Relaxed structures: Im-3m Ta(110) on I4/mcm SrS2(001)

15 cells of Ta(110) on 3 of SrS2(001), with [1-1-5] along [1-10]; the film is strained by +1.5% and −4.3% in the plane and +1.5% along its normal. The learned potential PET-MAD placed the film on the substrate, for up to three pairs of terminations. DFT then relaxed up to 6 Å on each side of the interface, with the rest of the substrate held and the rest of the film rigid, and the same atoms of each slab alone.

The interface (S60Sr30Ta75), relaxed in r2SCAN+rVV10:
165
Lattice="6.1029 6.1029 0 -12.2057 6.1029 0 0 0 43.2" pbc="T T F"
S -8.42 5.364 6.821
S -2.317 5.364 6.821
S 3.786 5.364 6.821
S -9.89 6.848 6.821
S -3.787 6.848 6.821
S 2.316 6.848 6.821
Sr -3.047 3.053 8.445
Sr -6.1 6.098 8.437
Sr 0.003 6.098 8.437
Sr -9.15 9.156 8.445
Sr -3.047 9.156 8.445
Sr -6.1 12.201 8.437
S 0.743 2.308 10.291
S -6.847 3.8 10.298
S -0.744 3.8 10.298
S -5.36 8.41 10.291
S 0.743 8.41 10.291
S -6.847 9.903 10.298
S -9.902 5.358 10.397
S -3.799 5.358 10.397
S 2.304 5.358 10.397
S -8.406 6.846 10.397
S -2.303 6.846 10.397
S 3.799 6.846 10.397
Sr 0 0 12.265
Sr -3.051 3.051 12.265
Sr 3.051 3.051 12.265
Sr -6.103 6.103 12.265
Sr 0 6.103 12.265
Sr -3.051 9.154 12.265
S -0.743 2.308 14.174
S -5.359 3.795 14.174
S 0.743 3.795 14.174
S -8.411 5.359 14.174
S -2.308 5.359 14.174
S 3.795 5.359 14.174
S -9.898 6.846 14.174
S -3.795 6.846 14.174
S 2.308 6.846 14.174
S -6.846 8.411 14.174
S -0.743 8.411 14.174
S -5.359 9.898 14.174
Sr 0 0 16.083
Sr -3.051 3.051 16.083
Sr 3.051 3.051 16.083
Sr -6.103 6.103 16.083
Sr 0 6.103 16.083
Sr -3.051 9.154 16.083
S 0.743 2.308 17.992
S -6.846 3.795 17.992
S -0.743 3.795 17.992
S -9.898 5.36 17.992
S -3.795 5.359 17.992
S 2.308 5.359 17.992
S -8.411 6.846 17.992
S -2.308 6.846 17.992
S 3.795 6.846 17.992
S -5.359 8.411 17.992
S 0.743 8.411 17.992
S -6.846 9.898 17.992
Sr 0 0 19.901
Sr -3.051 3.051 19.901
Sr 3.051 3.051 19.901
Sr -6.103 6.103 19.901
Sr 0 6.103 19.901
Sr -3.051 9.154 19.901
S -5.368 3.785 21.704
S -2.292 5.371 21.716
S -0.747 8.39 21.732
S -0.774 2.313 21.787
S -8.397 5.357 21.829
S 3.761 5.362 21.847
S -3.786 6.858 21.754
S 2.287 6.873 21.762
S 0.756 3.773 21.876
S -9.908 6.837 21.888
S -6.831 8.404 21.859
S -5.366 9.937 21.889
Sr -3.131 3.222 23.692
Sr -5.972 5.992 23.693
Sr 0.018 6.128 23.749
Sr -2.955 9.152 23.749
Sr 5.964 6.171 23.772
Sr -9.094 9.12 23.766
S -2.616 6.258 25.107
S -0.229 9.134 25.109
S -0.698 2.799 25.326
S -8.304 6.565 25.341
S 2.52 6.881 25.32
S -5.32 8.375 25.367
Ta -1.43 7.7 26.881
Ta -4.708 3.282 27.027
Ta -7.184 4.521 26.993
Ta -1.796 4.779 26.988
Ta 3.455 5.194 27.03
Ta -4.264 6.043 27.008
Ta -6.3 10.181 27.029
Ta 0.146 0.794 27.149
Ta -2.289 1.996 27.081
Ta 0.721 3.638 27.119
Ta -9.704 5.662 27.113
Ta -6.702 7.295 27.108
Ta 0.936 6.411 27.183
Ta -9.129 8.5 27.151
Ta -3.789 8.992 27.206
Ta -0.825 2.824 29.443
Ta -3.268 4.029 29.392
Ta -5.701 5.273 29.392
Ta -0.444 5.656 29.448
Ta 4.861 6.067 29.425
Ta -2.861 6.878 29.365
Ta 2.409 7.284 29.443
Ta -10.596 7.703 29.442
Ta -0.004 8.526 29.365
Ta -7.732 9.337 29.423
Ta 2.031 4.446 29.458
Ta -8.157 6.479 29.453
Ta -5.28 8.118 29.456
Ta -2.418 9.752 29.46
Ta -4.902 10.956 29.457
Ta 0.193 0.787 31.788
Ta -2.248 2.007 31.788
Ta -4.689 3.228 31.788
Ta 0.6 3.635 31.788
Ta -7.131 4.449 31.788
Ta -1.841 4.855 31.788
Ta 3.448 5.262 31.788
Ta -9.572 5.669 31.788
Ta -4.283 6.076 31.788
Ta 1.007 6.483 31.788
Ta -6.724 7.297 31.788
Ta -1.435 7.703 31.788
Ta -9.165 8.517 31.788
Ta -3.876 8.924 31.788
Ta -6.317 10.145 31.788
Ta -0.824 2.822 34.177
Ta -3.265 4.043 34.177
Ta 2.024 4.449 34.177
Ta -5.706 5.263 34.177
Ta -0.417 5.67 34.177
Ta 4.872 6.077 34.177
Ta -8.147 6.484 34.177
Ta -2.858 6.891 34.177
Ta 2.431 7.297 34.177
Ta -10.588 7.704 34.177
Ta -5.299 8.111 34.177
Ta -0.01 8.518 34.177
Ta -7.74 9.332 34.177
Ta -2.451 9.739 34.177
Ta -4.892 10.959 34.177
Ta 0.193 0.784 36.421
Ta -2.248 2.004 36.421
Ta -4.689 3.225 36.421
Ta 0.6 3.632 36.421
Ta -7.13 4.446 36.421
Ta -1.841 4.852 36.421
Ta 3.448 5.259 36.421
Ta -9.571 5.666 36.421
Ta -4.282 6.073 36.421
Ta 1.007 6.48 36.421
Ta -6.723 7.293 36.421
Ta -1.434 7.7 36.421
Ta -9.165 8.514 36.421
Ta -3.875 8.921 36.421
Ta -6.316 10.142 36.421

The strained slab of Im-3m Ta(110) alone (Ta75), relaxed in r2SCAN+rVV10:
75
Lattice="6.1029 6.1029 0 -12.2057 6.1029 0 0 0 22.4" pbc="T T F"
Ta 0.191 0.788 6.549
Ta -2.25 2.009 6.55
Ta -4.691 3.229 6.55
Ta 0.598 3.636 6.55
Ta -7.132 4.45 6.55
Ta -1.843 4.857 6.549
Ta 3.446 5.263 6.55
Ta -9.573 5.67 6.549
Ta -4.284 6.077 6.55
Ta 1.005 6.485 6.549
Ta -6.725 7.298 6.55
Ta -1.436 7.705 6.55
Ta -9.166 8.518 6.55
Ta -3.877 8.925 6.55
Ta -6.318 10.146 6.549
Ta -0.826 2.822 8.831
Ta -3.267 4.043 8.831
Ta 2.022 4.449 8.831
Ta -5.708 5.263 8.831
Ta -0.419 5.67 8.831
Ta 4.87 6.077 8.831
Ta -8.149 6.484 8.831
Ta -2.86 6.89 8.831
Ta 2.429 7.297 8.831
Ta -10.59 7.704 8.831
Ta -5.301 8.111 8.831
Ta -0.012 8.518 8.831
Ta -7.742 9.332 8.831
Ta -2.453 9.738 8.831
Ta -4.894 10.959 8.831
Ta 0.192 0.788 11.202
Ta -2.249 2.009 11.202
Ta -4.691 3.229 11.202
Ta 0.599 3.636 11.202
Ta -7.132 4.45 11.202
Ta -1.843 4.857 11.202
Ta 3.447 5.263 11.202
Ta -9.573 5.67 11.202
Ta -4.284 6.077 11.202
Ta 1.005 6.484 11.202
Ta -6.725 7.298 11.202
Ta -1.436 7.705 11.202
Ta -9.166 8.518 11.202
Ta -3.877 8.925 11.202
Ta -6.318 10.146 11.202
Ta -0.825 2.823 13.591
Ta -3.266 4.044 13.591
Ta 2.023 4.451 13.591
Ta -5.707 5.264 13.591
Ta -0.418 5.671 13.591
Ta 4.871 6.078 13.591
Ta -8.148 6.485 13.591
Ta -2.859 6.892 13.591
Ta 2.43 7.299 13.591
Ta -10.59 7.706 13.591
Ta -5.3 8.112 13.591
Ta -0.011 8.519 13.591
Ta -7.742 9.333 13.591
Ta -2.452 9.74 13.591
Ta -4.894 10.96 13.591
Ta 0.192 0.785 15.834
Ta -2.249 2.006 15.834
Ta -4.69 3.226 15.834
Ta 0.599 3.633 15.834
Ta -7.131 4.447 15.834
Ta -1.842 4.854 15.834
Ta 3.447 5.26 15.834
Ta -9.572 5.667 15.834
Ta -4.283 6.074 15.834
Ta 1.006 6.481 15.834
Ta -6.724 7.295 15.834
Ta -1.435 7.702 15.834
Ta -9.166 8.515 15.834
Ta -3.876 8.922 15.834
Ta -6.318 10.143 15.834
